Relaxed structures from a DFT study of these cases:
- W on Ga's site with added H near the interface of amorphous SiO2 on amorphous InGaZnO4
- W on Ga's site near the interface of amorphous SiO2 on amorphous InGaZnO4

They can include metastable forms and reference structures, such as a clean host or a free molecule. Learned potentials proposed many of the starting structures, and made any amorphous part.

A periodic cell (Ga19HIn20O150Si35WZn20, charge +4), relaxed in HSE06:
246
Lattice="11 0 0 0 11 0 0 0 26.3236" pbc="T T T"
Si 9.341 10.063 0.121
O 7.682 10.054 0.267
O 4.63 10.313 0.281
O 6.731 1.876 0.353
Zn 8.778 2.091 0.359
O 9.925 0.539 0.511
Zn 0.536 5.775 0.468
O 1.695 7.407 0.539
O 4.638 3.658 0.63
Ga 6.233 0.152 0.728
O 1.954 2.369 0.668
O 1.907 10.29 0.722
In 5.445 5.78 0.95
O 9.635 5.985 1.019
O 6.788 7.407 1.06
O 10.081 9.035 1.133
In 0.803 0.826 1.57
O 9.16 3.204 1.919
Zn 2.961 3.588 1.912
In 8.733 7.579 1.85
Ga 1.055 8.696 1.862
O 1.143 4.725 2.122
O 6.125 10.971 2.531
Ga 10.723 3.68 2.724
O 4.381 5.572 2.692
Zn 4.586 9.62 2.66
O 2.748 8.636 2.836
O 0.043 7.51 3.052
O 0.646 10.299 3.112
O 0.433 2.053 3.212
Zn 7.98 2.46 3.155
O 3.594 0.117 3.449
O 6.227 2.967 3.502
O 8.248 8.669 3.559
O 3.468 2.98 3.673
Zn 0.944 5.939 3.742
Zn 3.734 7.166 3.691
Ga 5.456 4.594 3.839
O 6.992 5.689 3.84
Zn 7.482 10.411 3.828
In 5.087 1.352 4.047
Ga 2.237 10.112 4.077
O 8.589 0.998 4.243
O 5.192 8.418 4.23
O 10.378 4.551 4.38
Zn 6.883 7.53 4.649
In 10.655 0.761 4.703
In 10.033 8.27 4.706
O 2.455 6.295 4.915
In 8.475 5.09 5.14
Ga 2.643 2.327 5.157
O 6.294 0.079 5.337
O 1.716 0.758 5.425
O 4.843 4.817 5.581
O 8.595 7.077 5.715
O 2.564 9.219 5.654
O 10.457 9.963 5.714
Zn 5.107 9.506 5.912
O 4.313 2.024 6.034
O 0.247 7.127 6.093
O 7.435 3.494 6.16
Zn 10.881 3.71 6.204
Ga 3.124 5.093 6.227
O 1.862 3.674 6.262
In 7.848 1.306 6.369
O 10.028 1.964 6.372
Ga 1.964 7.671 6.425
Ga 5.548 3.646 6.859
O 6.207 8.098 6.925
O 9.527 4.942 7.159
In 1.995 10.594 7.245
O 3.188 6.566 7.386
Ga 10.124 6.726 7.485
Zn 10.003 9.919 7.575
O 4.261 10.256 7.552
O 8.12 10.599 7.612
Ga 4.524 1.072 7.737
O 6.102 2.032 7.798
Ga 7.576 8.858 7.813
O 3.891 4.038 7.941
Zn 5.227 6.724 7.898
Ga 8.062 4.105 8.015
O 6.369 4.992 8.075
O 1.605 8.672 8.145
O 9.239 8.154 8.244
O 2.738 1.333 8.287
O 0.289 0.042 8.433
Zn 10.31 1.715 8.368
Ga 2.362 3.111 8.461
O 8.458 2.391 8.62
O 0.544 3.263 8.794
O 0.433 6.192 8.806
In 2.316 7.089 9.385
O 4.443 7.728 9.497
Ga 6.804 1.851 9.569
O 5.018 0.79 9.723
Ga 10.919 4.71 9.709
O 6.956 9.043 9.708
In 4.638 9.743 9.703
Zn 4.833 4.232 9.773
O 8.995 4.888 9.78
Zn 0.814 9.668 9.929
H 6.792 8.148 10.061
O 3.096 3.12 10.295
O 6.555 3.536 10.461
O 2.672 10.16 10.523
O 3.541 5.674 10.575
In 3.023 1.16 10.805
O 6.444 6.457 10.764
O 10.269 10.482 10.864
O 7.435 0.865 10.997
W 7.938 5.55 11.14
O 1.396 8.022 11.14
In 8.303 10.027 11.07
O 0.642 4.913 11.402
Ga 4.689 6.94 11.354
O 9.646 2.488 11.665
Zn 2.557 4.356 11.672
O 8.98 6.863 11.691
O 4.757 8.757 11.937
Ga 10.58 0.941 11.991
O 1.335 1.526 12.162
In 7.603 2.505 12.304
In 0.379 6.828 12.517
O 3.785 0.366 12.593
O 7.85 4.62 12.603
Zn 10.728 3.711 12.717
In 2.744 9.232 12.653
O 7.604 9.339 12.861
O 5.625 2.442 13.038
O 4.633 6.332 13.109
Si 4.873 1.069 13.549
O 9.85 10.943 13.463
O 2.985 4.435 13.567
O 2.177 7.11 13.582
O 10.399 8.332 13.635
Ga 5.729 9.054 13.56
O 10.397 5.387 13.697
Zn 8.512 7.817 13.686
O 1.309 10.21 13.894
O 5.991 10.955 13.878
Si 3.305 6.027 13.966
Zn 7.907 0.012 14.22
O 10.92 2.491 14.217
Si 10.763 9.801 14.205
In 1.805 1.387 14.259
O 8.249 1.942 14.256
O 6.611 7.663 14.451
O 4.059 9.164 14.547
In 4.832 3.713 14.616
O 3.946 1.767 14.704
Si 9.563 2.419 15.114
O 6.328 4.958 15.059
Si 9.803 5.352 15.205
O 8.548 6.407 15.223
Si 6.881 6.389 15.447
O 9.238 3.914 15.623
O 3.621 5.827 15.569
O 10.256 9.866 15.749
Si 4.083 9.526 16.15
O 1.669 1.661 16.227
O 10.975 5.806 16.182
O 9.802 1.411 16.338
O 5.391 10.433 16.397
O 7.882 10.757 16.471
O 2.786 10.333 16.635
O 4.347 3.711 16.844
Si 9.508 10.891 16.766
O 6.598 6.854 16.962
Si 3.562 5.173 17.073
O 4.318 8.225 17.051
Si 6.486 0.15 17.296
Si 2.371 0.758 17.33
O 6.181 1.755 17.274
O 2.054 4.945 17.541
Si 0.529 5.511 17.659
Si 4.868 2.506 17.896
Si 5.35 7.306 17.886
O 3.688 1.439 18.009
O 4.44 5.979 18.147
O 9.903 10.595 18.276
O 10.603 4.451 18.432
O 0.521 6.952 18.37
O 1.357 0.49 18.545
O 6.538 10.598 18.802
Si 10.892 0.531 19.191
O 10.158 1.962 19.191
O 5.953 8.047 19.193
O 5.269 3.2 19.281
O 2.579 7.994 19.634
Si 10.373 3.467 19.696
Si 1.116 7.326 19.81
Si 5.932 9.54 19.88
O 4.372 9.829 20.189
O 3.131 4.088 20.451
O 0.685 3.436 20.626
Si 4.709 3.881 20.638
O 9.097 3.959 20.571
O 0.171 8.374 20.578
O 1.252 5.976 20.668
O 0.054 10.98 20.682
Si 3.34 8.772 20.833
O 5.348 5.351 20.882
Si 1.743 4.521 21.124
O 6.694 9.684 21.284
Si 0.626 9.678 21.432
O 4.074 7.632 21.738
O 2.23 9.611 21.655
O 4.991 2.946 21.92
Si 5.022 6.374 22.095
Si 8.817 3.931 22.159
O 7.535 3.035 22.521
O 6.437 6.967 22.561
O 1.882 4.586 22.728
O 6.118 0.812 22.835
O 8.574 5.418 22.77
O 8.892 8.045 22.822
Si 6.818 10.36 22.769
Si 6.112 2.409 22.948
O 10.167 3.421 22.889
O 10.952 9.676 22.881
O 8.417 10.608 22.98
Si 7.911 6.827 23.162
O 4.338 5.476 23.287
Si 9.46 9.455 23.392
Si 2.913 4.972 23.891
O 6.209 9.458 23.954
Si 10.563 3.424 24.448
O 5.729 2.854 24.478
O 0.698 2.297 24.714
O 2.395 6.262 24.744
O 2.961 3.621 24.818
O 7.733 6.812 24.791
O 9.613 9.463 24.995
O 2.928 0.836 25.137
O 10.883 4.876 25.129
O 2.921 9.016 25.08
O 9.111 3.142 25.173
Si 2.187 2.293 25.368
In 6.345 8.317 25.57
In 8.73 5.193 25.705
Si 2.857 7.499 25.686
Si 3.103 10.407 25.924
Si 5.902 3.183 26.048
O 4.428 7.208 26.107
O 6.839 4.514 26.285

A periodic cell (Ga19HIn20O150Si35WZn20, charge +2), relaxed in HSE06:
246
Lattice="11 0 0 0 11 0 0 0 26.3236" pbc="T T T"
O 4.751 10.315 0.028
Si 9.307 10.08 0.095
O 7.619 9.976 0.222
O 9.779 0.548 0.38
O 6.728 1.909 0.359
Zn 8.867 2.151 0.483
O 4.665 3.755 0.539
O 1.577 7.502 0.507
Zn 0.444 5.834 0.571
Ga 6.265 0.179 0.698
O 2.169 2.506 0.725
O 2.123 10.438 0.805
In 5.402 5.8 0.872
O 9.536 6.059 0.991
O 6.648 7.459 1.095
O 10.014 9.061 1.169
In 8.609 7.623 1.837
Zn 3.022 3.885 1.947
Ga 0.944 8.758 1.875
O 9.124 3.215 2.092
In 1.89 1.011 2.177
O 1.079 4.751 2.178
O 6.023 10.856 2.474
O 4.331 5.435 2.654
Zn 4.588 9.447 2.682
Ga 10.731 3.614 2.829
O 2.726 8.502 2.832
O 0.021 7.507 3.076
O 0.741 10.29 3.114
O 6.046 2.881 3.226
Zn 7.889 2.462 3.296
O 0.503 2.046 3.374
O 3.482 10.988 3.356
O 3.168 2.59 3.454
O 8.18 8.603 3.616
Zn 3.688 7.033 3.716
Ga 5.564 4.555 3.777
Zn 7.41 10.349 3.802
O 7.025 5.661 3.867
Zn 0.84 5.923 3.856
In 5.008 1.269 3.995
Ga 2.225 9.871 4.149
O 8.558 0.891 4.202
O 5.15 8.286 4.234
O 10.378 4.523 4.475
In 10.626 0.639 4.657
In 9.973 8.173 4.732
Zn 6.864 7.464 4.774
O 2.439 6.172 4.944
Ga 2.518 2.22 5.145
In 8.444 4.981 5.264
O 6.192 10.995 5.253
O 1.708 0.59 5.44
O 4.798 4.647 5.463
O 7.307 3.27 5.709
O 2.647 9.055 5.7
O 10.548 9.845 5.685
O 8.605 6.974 5.771
O 4.213 1.913 5.913
Zn 5.074 9.422 5.92
O 0.224 7.009 6.094
In 7.849 1.266 6.311
O 10.032 1.869 6.334
O 1.839 3.586 6.274
Zn 10.823 3.646 6.301
Ga 3.155 4.985 6.254
Ga 1.936 7.545 6.472
Ga 5.673 3.595 6.747
O 6.233 8.046 6.884
O 9.405 4.832 7.268
In 2.008 10.496 7.272
O 3.215 6.472 7.398
O 8.16 10.541 7.436
Ga 10.052 6.641 7.487
Zn 10.01 9.839 7.534
O 4.252 10.212 7.544
Ga 4.489 1.038 7.632
O 6.105 1.941 7.635
O 3.928 3.936 7.871
O 6.451 4.966 7.866
Zn 5.26 6.713 7.926
Ga 7.529 8.86 7.903
O 1.586 8.588 8.129
O 9.224 8.118 8.228
O 2.717 1.296 8.252
Zn 10.283 1.642 8.339
Ga 2.328 3.076 8.388
O 0.28 10.972 8.428
Ga 8.006 4.127 8.519
O 8.427 2.315 8.56
O 0.505 3.232 8.749
O 0.466 6.126 8.751
In 2.337 7.04 9.394
Ga 6.752 1.675 9.46
O 4.431 7.696 9.483
O 5.005 0.806 9.632
O 6.884 9.203 9.61
Zn 4.783 4.139 9.739
Ga 10.902 4.688 9.703
In 4.791 9.712 9.711
O 9.022 4.966 9.891
Zn 0.806 9.626 9.936
O 3.036 3.115 10.238
O 6.548 3.422 10.169
O 2.722 10.128 10.463
O 3.619 5.632 10.572
In 3.004 1.135 10.697
O 6.518 6.418 10.72
O 10.237 10.421 10.855
O 7.451 0.832 10.96
In 8.25 9.917 10.956
O 1.452 8.03 11.108
W 8.111 5.961 11.334
Ga 4.775 6.956 11.299
O 0.658 4.933 11.386
O 9.409 7.183 11.357
O 9.701 2.488 11.532
Zn 2.545 4.361 11.637
Ga 10.567 0.921 11.902
O 4.805 8.785 11.922
O 1.332 1.477 12.084
In 7.631 2.591 12.08
O 3.817 0.436 12.503
O 8.119 4.605 12.45
In 0.357 6.909 12.475
Zn 10.636 3.785 12.649
In 2.776 9.261 12.589
H 7.561 6.766 12.794
O 5.661 2.53 12.922
O 7.612 9.425 12.872
O 4.661 6.415 13.091
Si 4.893 1.164 13.449
O 9.913 0.016 13.459
O 3.023 4.499 13.519
O 2.178 7.162 13.543
Ga 5.741 9.134 13.563
O 10.375 5.486 13.68
Zn 8.491 7.917 13.749
O 10.395 8.381 13.686
O 5.979 0.048 13.851
Si 3.317 6.094 13.918
O 1.347 10.229 13.868
Zn 7.925 0.112 14.013
O 8.267 2.026 14.102
In 1.804 1.435 14.157
O 10.932 2.596 14.156
Si 10.796 9.856 14.201
In 4.883 3.8 14.512
O 4.036 9.25 14.512
O 3.957 1.879 14.593
O 6.568 7.88 14.68
Si 9.548 2.491 15.009
O 6.336 5.087 14.974
Si 9.77 5.42 15.178
O 8.538 6.497 15.293
O 9.192 3.973 15.547
O 3.594 5.894 15.535
Si 6.869 6.493 15.486
O 10.299 9.957 15.749
O 1.669 1.666 16.132
Si 4.074 9.584 16.114
O 10.948 5.813 16.178
O 9.764 1.503 16.26
O 5.359 10.519 16.361
O 7.877 10.815 16.444
O 2.776 10.354 16.667
Si 9.495 10.986 16.71
O 4.376 3.782 16.788
Si 3.535 5.21 17.018
O 6.572 6.786 17.045
O 4.347 8.274 16.994
Si 6.484 0.205 17.242
O 6.186 1.813 17.235
Si 2.355 0.813 17.279
O 2.032 4.915 17.486
Si 0.527 5.527 17.639
Si 4.869 2.567 17.835
O 3.672 1.518 17.942
Si 5.305 7.334 17.882
O 4.336 6.043 18.133
O 9.881 10.71 18.232
O 0.584 6.983 18.323
O 1.329 0.631 18.507
O 10.588 4.517 18.471
O 6.513 10.642 18.75
Si 10.869 0.612 19.169
O 10.113 2.035 19.25
O 5.273 3.241 19.233
O 5.886 8.097 19.189
O 2.609 8.097 19.594
Si 10.351 3.543 19.741
Si 1.179 7.362 19.761
Si 5.925 9.601 19.847
O 4.382 9.925 20.22
O 3.12 3.966 20.464
Si 4.711 3.879 20.609
O 1.385 5.998 20.578
O 0.201 8.364 20.555
O 0.043 10.981 20.631
O 0.663 3.491 20.661
O 9.118 4.074 20.66
O 5.243 5.392 20.823
Si 3.347 8.851 20.826
Si 1.773 4.539 21.113
O 6.745 9.74 21.216
Si 0.608 9.69 21.405
O 2.213 9.662 21.641
O 4.069 7.696 21.72
O 5.086 2.975 21.884
Si 4.999 6.416 22.051
Si 8.854 3.957 22.253
O 6.463 6.945 22.422
O 7.611 2.988 22.537
O 1.893 4.679 22.707
Si 6.822 10.35 22.735
O 6.131 0.81 22.83
O 8.899 8.01 22.809
O 10.926 9.673 22.848
Si 6.162 2.407 22.943
O 10.211 3.464 22.97
O 8.533 5.398 22.964
O 8.413 10.579 23.006
Si 7.853 6.859 23.191
O 4.34 5.551 23.277
Si 9.454 9.419 23.41
O 6.177 9.374 23.824
Si 2.907 5.059 23.887
O 5.771 2.878 24.453
Si 10.588 3.483 24.545
O 2.366 6.355 24.706
O 0.736 2.385 24.829
O 2.974 3.708 24.797
O 7.592 6.904 24.801
O 9.606 9.363 25.004
O 2.975 0.931 25.115
O 2.836 9.096 25.056
O 10.9 4.963 25.167
O 9.139 3.212 25.261
Si 2.245 2.379 25.425
In 8.713 5.285 25.629
In 6.214 8.451 25.603
Si 2.763 7.586 25.683
Si 3.153 10.483 25.873
Si 5.951 3.219 26.026
O 4.319 7.286 26.148
O 6.873 4.558 26.256

A periodic cell (Ga19HIn20O150Si35WZn20, charge +1, net moment 1 μB), relaxed in HSE06:
246
Lattice="11 0 0 0 11 0 0 0 26.3236" pbc="T T T"
O 6.861 4.577 0.022
O 4.735 10.338 0.018
Si 9.304 10.1 0.082
O 7.613 9.989 0.169
O 9.75 0.568 0.411
O 6.701 1.924 0.414
O 1.541 7.512 0.518
Zn 8.84 2.174 0.551
O 4.625 3.788 0.56
Zn 0.418 5.828 0.576
Ga 6.26 0.18 0.695
O 2.134 2.522 0.705
O 2.112 10.46 0.804
In 5.374 5.833 0.907
O 9.513 6.073 0.99
O 6.625 7.493 1.116
O 9.986 9.065 1.16
Zn 2.994 3.889 1.945
In 8.598 7.631 1.857
Ga 0.914 8.747 1.896
In 1.882 1.025 2.172
O 9.076 3.234 2.154
O 1.05 4.759 2.192
O 6.029 10.817 2.462
O 4.311 5.442 2.677
Zn 4.588 9.418 2.684
O 2.704 8.487 2.838
Ga 10.698 3.628 2.861
O 10.984 7.506 3.093
O 0.726 10.279 3.113
O 6.005 2.874 3.198
O 0.468 2.041 3.346
O 3.487 10.964 3.332
Zn 7.86 2.502 3.407
O 3.134 2.559 3.418
O 8.17 8.585 3.646
Zn 3.659 7.024 3.745
Ga 5.546 4.543 3.786
Zn 7.405 10.335 3.81
O 7.009 5.643 3.923
Zn 0.814 5.924 3.888
In 5.009 1.241 3.978
Ga 2.222 9.873 4.144
O 8.549 0.872 4.217
O 5.133 8.262 4.237
O 10.355 4.54 4.504
In 10.622 0.631 4.64
Zn 6.848 7.443 4.808
In 9.966 8.18 4.77
O 2.417 6.166 4.97
Ga 2.514 2.214 5.129
O 6.175 10.959 5.242
O 1.713 0.569 5.39
In 8.416 4.97 5.353
O 4.758 4.6 5.456
O 7.292 3.212 5.629
O 2.613 9.044 5.704
O 10.528 9.861 5.722
O 8.608 6.975 5.815
O 4.212 1.89 5.879
Zn 5.077 9.392 5.917
O 0.222 7.045 6.132
O 1.824 3.572 6.226
In 7.893 1.254 6.329
O 10.072 1.857 6.315
Zn 10.826 3.652 6.333
Ga 3.132 4.952 6.277
Ga 1.945 7.531 6.509
Ga 5.652 3.536 6.717
O 6.214 7.995 6.883
In 1.958 10.485 7.236
O 9.407 4.821 7.315
O 3.199 6.435 7.42
Ga 10.032 6.639 7.505
O 4.259 10.156 7.545
O 8.114 10.514 7.463
Ga 4.466 0.984 7.601
O 6.085 1.861 7.585
Zn 9.982 9.852 7.582
O 6.461 4.934 7.76
O 3.913 3.883 7.875
Ga 7.509 8.811 7.9
Zn 5.295 6.64 7.983
O 2.716 1.238 8.176
O 1.658 8.601 8.201
Zn 10.311 1.646 8.339
O 9.218 8.126 8.252
O 8.44 2.271 8.446
Ga 2.346 2.991 8.455
O 0.286 10.96 8.451
Ga 7.92 4.088 8.634
O 0.524 3.235 8.742
O 0.432 6.127 8.761
Ga 6.784 1.518 9.353
In 2.338 6.964 9.416
O 4.433 7.611 9.528
O 6.861 9.103 9.613
O 5.018 0.725 9.664
Ga 10.792 4.679 9.663
In 4.774 9.625 9.662
Zn 4.806 4.054 9.752
O 6.598 3.313 9.966
O 8.956 4.864 9.991
Zn 0.93 9.614 9.986
O 3.103 3 10.24
O 3.574 5.538 10.566
O 6.458 6.135 10.675
O 7.627 0.712 10.776
O 2.903 10.102 10.753
In 8.341 9.75 10.89
O 10.321 10.329 10.866
In 3.185 1.104 10.992
O 1.473 7.981 11.114
O 0.582 4.95 11.332
Ga 4.826 6.73 11.344
O 9.306 7.246 11.395
O 9.785 2.452 11.462
Zn 2.429 4.268 11.533
W 8.068 5.943 11.554
In 7.758 2.52 11.83
Ga 10.629 0.856 11.877
O 1.319 1.554 12.016
O 4.796 8.439 12.133
O 5.768 2.516 12.444
In 0.308 6.879 12.435
Zn 10.636 3.791 12.6
O 7.697 4.491 12.65
In 2.768 8.944 12.743
O 7.623 9.425 12.812
H 7.363 6.826 12.888
O 3.654 1.101 13.063
O 4.601 5.649 13.096
O 9.958 0.006 13.437
O 2.252 6.839 13.426
O 2.477 4.147 13.469
Si 5.15 1.493 13.581
O 10.144 5.511 13.59
Ga 5.785 9.179 13.596
O 5.987 0.102 13.652
Zn 8.509 7.927 13.714
O 10.402 8.341 13.694
O 1.382 10.074 13.777
Zn 7.954 0.116 13.881
Si 3.163 5.583 13.928
In 1.947 2.025 14.013
O 8.262 2.033 14.015
In 5.938 4.155 13.989
O 10.896 2.696 14.157
Si 10.851 9.83 14.167
O 4.085 9.241 14.534
O 5.122 2.463 14.846
O 6.715 8.077 14.805
Si 9.497 2.521 14.97
Si 9.748 5.43 15.177
O 6.356 5.419 15.442
O 9.074 4.002 15.499
O 3.448 5.602 15.511
O 8.681 6.64 15.471
O 10.341 9.973 15.715
Si 7.042 6.794 15.755
O 2.142 1.915 15.97
O 0.059 5.634 16.078
Si 4.104 9.672 16.113
O 9.774 1.522 16.201
O 5.376 10.654 16.275
O 7.9 10.8 16.449
O 2.777 10.435 16.605
Si 9.514 10.995 16.659
O 4.426 3.738 17.093
Si 3.587 5.095 17.052
O 4.391 8.421 17.07
Si 2.491 0.943 17.176
Si 6.515 0.193 17.259
O 6.747 7.195 17.282
O 6.328 1.785 17.459
O 2.075 4.904 17.613
Si 0.573 5.496 17.602
O 3.793 1.41 18.035
Si 4.965 2.518 17.982
O 4.396 6.106 18.024
Si 5.299 7.438 17.968
O 1.272 0.9 18.231
O 0.58 6.993 18.224
O 9.92 10.758 18.186
O 10.561 4.561 18.456
O 6.472 10.48 18.707
Si 10.914 0.714 19.051
O 10.083 2.084 19.249
O 5.708 8.063 19.407
O 5.336 3.087 19.454
O 2.588 8.136 19.561
Si 10.32 3.594 19.732
Si 1.148 7.4 19.671
Si 5.852 9.61 19.916
O 4.325 9.983 20.319
O 0.152 8.415 20.437
O 0.235 0.051 20.474
O 3.099 4.011 20.454
O 1.342 6.052 20.526
O 0.627 3.555 20.665
Si 4.677 3.854 20.694
O 9.082 4.111 20.658
Si 3.308 8.842 20.837
O 5.238 5.366 20.874
Si 1.751 4.604 21.082
Si 0.583 9.723 21.306
O 6.709 9.821 21.255
O 4.007 7.671 21.727
O 2.153 9.592 21.677
O 4.935 3.02 22.049
Si 4.976 6.425 22.065
Si 8.795 3.985 22.244
O 6.432 6.987 22.43
O 7.519 3.048 22.515
O 1.879 4.765 22.678
O 10.812 9.783 22.701
O 8.858 8.054 22.834
Si 6.749 10.394 22.783
O 6.068 0.854 22.902
Si 6.097 2.451 23.005
O 10.131 3.458 22.982
O 8.504 5.431 22.964
O 8.331 10.625 23.09
Si 7.82 6.89 23.2
O 4.331 5.59 23.323
Si 9.415 9.478 23.396
O 6.089 9.389 23.838
Si 2.885 5.085 23.884
O 5.78 2.923 24.526
Si 10.534 3.479 24.551
O 2.336 6.361 24.734
O 0.697 2.391 24.812
O 2.933 3.716 24.768
O 7.557 6.917 24.812
O 9.676 9.428 24.982
O 2.945 0.943 25.099
O 2.809 9.106 25.065
O 10.857 4.963 25.164
O 9.099 3.212 25.298
Si 2.209 2.39 25.407
In 8.678 5.294 25.639
In 6.176 8.465 25.612
Si 2.732 7.6 25.699
Si 3.134 10.502 25.87
Si 5.935 3.243 26.097
O 4.287 7.308 26.176

A periodic cell (Ga19HIn20O150Si35WZn20, charge +1, net moment 1 μB), relaxed in HSE06:
246
Lattice="11 0 0 0 11 0 0 0 26.3236" pbc="T T T"
O 6.856 4.558 0.001
O 4.732 10.314 0.026
Si 9.304 10.063 0.086
O 7.61 9.951 0.162
O 9.747 0.534 0.395
O 6.707 1.897 0.38
O 4.622 3.766 0.547
O 1.542 7.495 0.525
Zn 8.865 2.149 0.563
Zn 0.426 5.801 0.595
Ga 6.268 0.161 0.672
O 2.149 2.506 0.734
O 2.12 10.44 0.844
In 5.351 5.806 0.866
O 9.517 6.059 0.976
O 6.582 7.479 1.124
O 9.978 9.043 1.187
In 8.566 7.588 1.831
Ga 0.94 8.724 1.91
Zn 3.007 3.876 1.975
O 9.117 3.249 2.123
In 1.938 1.016 2.212
O 1.087 4.756 2.21
O 6.065 10.777 2.442
O 4.335 5.429 2.668
Zn 4.658 9.368 2.696
O 2.774 8.453 2.834
Ga 10.722 3.626 2.873
O 6.007 2.852 3.072
O 0.056 7.494 3.119
O 0.781 10.236 3.179
O 0.496 2.028 3.334
Zn 7.903 2.539 3.399
O 3.556 10.941 3.366
O 3.17 2.529 3.454
O 8.173 8.492 3.639
Ga 5.598 4.512 3.729
Zn 7.515 10.288 3.694
Zn 3.708 6.989 3.77
Zn 0.854 5.906 3.936
In 5.104 1.218 3.952
O 7.046 5.612 3.98
O 8.641 0.818 4.063
Ga 2.312 9.814 4.137
O 5.17 8.238 4.283
O 10.392 4.536 4.514
In 10.687 0.613 4.627
Zn 6.892 7.403 4.849
In 9.984 8.167 4.755
O 2.48 6.139 5.03
Ga 2.637 2.179 5.189
O 6.316 10.907 5.196
O 7.397 3.007 5.354
O 4.804 4.484 5.395
O 1.748 0.577 5.459
In 8.344 4.904 5.52
O 2.655 9.045 5.723
O 10.131 9.936 5.718
O 4.347 1.833 5.911
O 8.701 6.927 5.878
Zn 5.17 9.409 5.931
In 7.961 1.099 6.148
O 0.293 7.145 6.125
Zn 10.918 3.632 6.24
O 10.075 1.845 6.305
O 1.955 3.539 6.321
Ga 3.284 4.961 6.317
Ga 2.03 7.526 6.545
Ga 5.769 3.372 6.572
O 6.316 8.051 6.908
O 6.88 4.698 7.294
O 9.621 4.768 7.318
In 2.15 10.503 7.292
Ga 10.078 6.65 7.446
O 6.32 1.819 7.527
O 3.34 6.464 7.454
Zn 10.051 9.87 7.633
O 4.338 10.153 7.554
Ga 4.68 0.968 7.729
O 8.047 10.651 7.779
O 4.085 3.889 7.883
Zn 5.309 6.868 8.111
Ga 7.56 8.755 8.055
O 1.727 8.616 8.206
O 2.896 1.254 8.279
Zn 10.433 1.676 8.296
O 9.304 8.165 8.274
Ga 2.456 3.021 8.382
O 0.394 10.983 8.403
Ga 8.05 3.986 8.533
O 8.587 2.219 8.669
O 0.531 6.16 8.708
O 0.645 3.213 8.777
Ga 7.262 0.861 9.123
O 6.88 6.5 9.377
In 2.357 7.011 9.463
O 5.355 0.683 9.56
Ga 10.9 4.699 9.593
O 4.393 7.711 9.672
O 6.891 9.211 9.706
Zn 4.829 4.045 9.776
In 4.793 9.697 9.838
O 9.079 4.904 9.896
O 6.731 3.935 10.038
Zn 0.947 9.65 9.971
O 3.138 3.061 10.242
O 3.61 5.58 10.597
O 2.848 10.196 10.687
O 10.316 10.325 10.805
O 7.801 0.628 10.89
W 7.614 5.826 10.855
In 2.925 1.18 10.957
O 1.407 8.019 11.132
In 8.422 9.525 11.06
O 0.581 5.001 11.304
O 9.678 2.571 11.425
Zn 2.429 4.327 11.547
Ga 4.749 6.802 11.481
In 7.632 2.622 11.607
O 8.784 7.236 11.558
H 6.361 6.818 11.746
Ga 10.442 0.924 11.769
O 1.143 1.623 11.966
O 4.622 8.585 12.149
O 5.672 2.535 12.275
O 7.462 4.763 12.418
In 0.178 6.88 12.38
Zn 10.547 3.856 12.565
In 2.631 8.959 12.824
O 7.51 9.441 12.916
O 3.514 1.191 12.988
O 4.472 5.705 13.154
O 9.821 0.061 13.335
Si 5.033 1.564 13.454
O 2.366 4.184 13.481
O 2.123 6.87 13.45
O 10.292 8.406 13.542
O 5.833 0.155 13.582
O 10.16 5.519 13.615
Zn 8.402 7.802 13.56
Ga 5.676 9.219 13.613
Zn 7.811 0.261 13.666
O 1.255 10.163 13.749
O 8.138 2.162 13.916
In 5.913 4.212 13.873
In 1.814 2.057 13.992
Si 3.032 5.615 13.969
O 10.79 2.713 14.116
Si 10.708 9.886 14.074
O 6.525 7.747 14.466
O 3.991 9.248 14.579
O 5.034 2.55 14.702
Si 9.379 2.558 14.908
Si 9.702 5.451 15.173
O 8.59 6.652 15.367
O 9.015 4.032 15.49
O 6.348 5.256 15.502
O 3.33 5.655 15.545
Si 6.935 6.704 15.646
O 10.206 9.988 15.621
O 2.079 1.968 15.945
O 9.625 1.526 16.119
O 10.968 5.678 16.127
Si 3.992 9.7 16.15
O 5.303 10.629 16.286
O 7.806 10.771 16.485
Si 9.411 0 16.604
O 2.67 10.489 16.599
O 4.334 3.745 17.069
Si 3.513 5.111 17.064
O 6.613 7.308 17.098
O 4.222 8.456 17.131
Si 2.412 1.005 17.162
Si 6.435 0.202 17.266
O 6.247 1.8 17.406
Si 0.499 5.499 17.638
O 2.01 4.925 17.652
Si 5.223 7.471 17.921
O 3.727 1.431 18.021
Si 4.901 2.538 17.956
O 4.372 6.109 18.009
O 9.897 10.768 18.111
O 1.201 0.997 18.222
O 0.496 6.985 18.281
O 10.504 4.534 18.473
O 6.385 10.538 18.737
Si 10.85 0.715 19.023
O 9.988 2.06 19.278
O 5.297 3.107 19.421
O 5.71 8.07 19.35
O 2.532 8.09 19.607
Si 10.273 3.567 19.749
Si 1.087 7.366 19.723
Si 5.808 9.603 19.913
O 4.278 9.946 20.326
O 0.197 0.008 20.421
O 3.069 3.995 20.462
O 0.098 8.38 20.496
O 1.278 6.01 20.564
O 0.599 3.503 20.658
Si 4.652 3.852 20.681
O 9.061 4.114 20.693
O 5.203 5.365 20.868
Si 3.262 8.818 20.863
Si 1.711 4.559 21.094
Si 0.538 9.717 21.309
O 6.67 9.791 21.255
O 3.989 7.661 21.749
O 2.108 9.584 21.692
O 4.938 3.007 22.024
Si 4.951 6.406 22.075
Si 8.786 3.96 22.277
O 6.415 6.947 22.448
O 7.517 3.012 22.535
O 1.849 4.708 22.692
O 10.761 9.819 22.698
O 8.843 8.026 22.839
Si 6.702 10.364 22.784
O 6.033 0.831 22.891
Si 6.08 2.428 22.996
O 10.133 3.435 22.995
O 8.489 5.399 23.018
O 8.278 10.585 23.124
Si 7.803 6.867 23.221
O 4.3 5.562 23.323
Si 9.385 9.456 23.407
O 6.026 9.364 23.832
Si 2.853 5.062 23.888
O 5.751 2.904 24.513
Si 10.538 3.449 24.566
O 2.303 6.356 24.716
O 0.695 2.359 24.841
O 2.913 3.709 24.793
O 7.545 6.911 24.832
O 9.675 9.382 24.988
O 2.942 0.927 25.13
O 2.785 9.1 25.079
O 10.866 4.93 25.182
O 9.097 3.182 25.299
Si 2.207 2.375 25.436
In 8.681 5.263 25.631
In 6.151 8.448 25.608
Si 2.714 7.584 25.688
Si 3.128 10.484 25.893
Si 5.933 3.218 26.083
O 4.272 7.282 26.142
